Relaxed structures: Fm-3m Rb2Se(111) on Fm-3m K2Te(111)

1 cell of Rb2Se(111) on 1 of K2Te(111), with [01-1] along [10-1]; the film is strained by +1.7% and +1.7% in the plane and −1.4% along its normal. The learned potential PET-MAD placed the film on the substrate, for up to three pairs of terminations. DFT then relaxed up to 6 Å on each side of the interface, with the rest of the substrate held and the rest of the film rigid, and the same atoms of each slab alone.

The interface (8 K, 8 Rb, 4 Se and 4 Te atoms), relaxed in r2SCAN+rVV10:
24
Lattice="5.7496 0 0 -2.8748 4.9793 0 0 0 48" pbc="T T F"
K -0.001 3.322 6.732
Te 0 0.001 7.838
K 2.883 1.669 9.051
K 0 0 11.385
Te 2.875 1.66 12.558
K 0 3.32 13.732
K 2.875 1.66 16.079
Te 0 3.32 17.253
K 0 0 18.427
K 0.022 3.32 20.761
Te -2.856 4.979 21.905
K 2.9 1.66 23.127
Rb 0.037 0.015 25.482
Se 2.906 1.677 26.472
Rb 0.043 3.333 27.575
Rb 2.916 1.682 29.893
Se 0.041 3.341 31.004
Rb 0.041 0.022 32.116
Rb 0.041 3.341 34.443
Se 0.041 0.021 35.555
Rb 2.916 1.681 36.666
Rb 0.034 0.021 38.979
Se 2.903 1.68 40.144
Rb 0.031 3.34 41.268

The strained slab of Fm-3m Rb2Se(111) alone (8 Rb and 4 Se atoms), relaxed in r2SCAN+rVV10:
12
Lattice="5.7496 0 0 -2.8748 4.9793 0 0 0 30.24" pbc="T T F"
Rb 0.033 0.038 7.13
Se 2.898 1.698 8.274
Rb 0.024 3.357 9.425
Rb 2.916 1.682 11.735
Se 0.041 3.341 12.847
Rb 0.041 0.022 13.958
Rb 0.041 3.341 16.285
Se 0.041 0.021 17.397
Rb 2.916 1.681 18.509
Rb 0.034 0.021 20.821
Se 2.903 1.68 21.986
Rb 0.031 3.34 23.11
